Relaxed point defects in CoB (Pnma)

Each is one defect in a periodic cell, named by the atoms that it adds and removes. Nearby atoms may have rearranged, and its site needn't be the most stable one. Unless it was free, the lattice is the bulk crystal's, which may come from another functional.

Ge in place of one Co atom (B48Co47Ge), relaxed in r2SCAN:
96
Lattice="-5.1139 0 7.7629 5.1139 0 7.7629 5.1139 9.1335 0" pbc="T T T"
Co 3.452 6.837 1.451
B 4.847 8.315 1.524
Co 1.61 2.226 2.358
Co 1.646 5.318 2.436
B 5.284 6.834 2.435
B 0.076 0.761 2.538
Co -0.933 2.303 3.416
B 2.721 3.802 3.387
Co 4.204 5.323 3.397
B 2.712 6.839 3.411
Co 4.181 8.353 3.416
B 2.379 2.286 4.344
B 7.493 8.37 4.344
Co 0.916 0.761 4.374
Co 0.914 3.796 4.367
B 2.389 5.325 4.371
Co 6.028 6.86 4.367
B 2.376 8.369 4.38
Co -1.619 0.761 5.335
Co 3.409 0.761 5.307
B -0.153 2.293 5.339
Co 3.459 3.795 5.332
B -0.17 5.334 5.341
B 4.944 5.322 5.341
Co 3.47 6.853 5.343
B 4.961 8.363 5.339
B 0.191 0.761 6.313
Co 1.659 2.292 6.317
B 0.18 3.819 6.306
B 5.276 3.8 6.31
Co 1.648 5.334 6.314
Co 6.762 5.321 6.314
B 5.294 6.836 6.306
B 0.162 6.856 6.31
Co 1.62 8.417 6.334
Co 6.773 8.363 6.317
B -2.237 0.761 7.246
B 2.695 0.761 7.276
Co 4.232 2.236 7.295
Co -0.855 2.301 7.269
B -2.378 3.814 7.267
B 2.72 3.812 7.278
Co -0.905 5.337 7.273
Co 4.209 5.318 7.273
B 2.736 6.841 7.267
B 7.834 6.843 7.278
Co 4.259 8.355 7.269
Co 9.346 8.419 7.295
Ge -4.251 0.761 8.188
B -2.618 2.32 8.237
B 2.388 5.336 8.246
B 7.502 5.32 8.246
B 2.496 8.336 8.237
Co 0.915 0.761 8.263
B 2.382 2.291 8.25
Co 0.914 3.819 8.261
Co 6.031 3.794 8.253
Co 6.028 6.837 8.261
Co 0.917 6.862 8.253
B 7.496 8.364 8.25
Co -1.596 0.761 9.199
Co 3.439 0.761 9.231
B -0.141 2.293 9.228
Co -1.64 3.815 9.222
Co 3.452 3.819 9.214
B -0.165 5.331 9.22
B 4.949 5.325 9.22
Co 3.474 6.841 9.222
B 4.973 8.363 9.228
B 4.847 2.341 9.286
Co 1.61 8.429 10.121
B 0.196 0.761 10.193
Co 1.658 2.292 10.204
B 0.174 3.812 10.195
B 5.284 3.822 10.198
Co 1.646 5.338 10.199
B 5.288 6.844 10.195
Co 6.772 8.363 10.204
B -2.38 0.761 11.134
Co -0.917 2.282 11.146
B 2.721 6.854 11.15
Co 4.197 8.373 11.146
B 2.719 0.761 11.178
B 2.712 3.817 11.174
Co 4.204 5.333 11.16
Co 0.912 0.761 12.104
B 2.376 2.287 12.143
Co 0.902 3.804 12.143
B 2.389 5.331 12.134
Co 6.016 6.852 12.143
B -0.188 2.303 13.067
Co 3.47 3.803 13.106
Co 3.459 6.861 13.095
B 4.926 8.353 13.067
B 0.088 0.761 13.905
Co 1.62 2.239 14.097
